Relaxed crystal structures

Mn13Fe3 (P4/mmm), relaxed in r2SCAN:
{"group": "P4/mmm", "cell": {"a": 5.401, "c": 7.269}, "sites": [["Fe", "1a", 0, 0, 0], ["Fe", "1b", 0, 0, 0.5], ["Fe", "1c", 0.5, 0.5, 0], ["Mn", "1d", 0.5, 0.5, 0.5], ["Mn", "2e", 0, 0.5, 0.5], ["Mn", "2f", 0, 0.5, 0], ["Mn", "8r", 0.2483, 0.2483, 0.246]]}
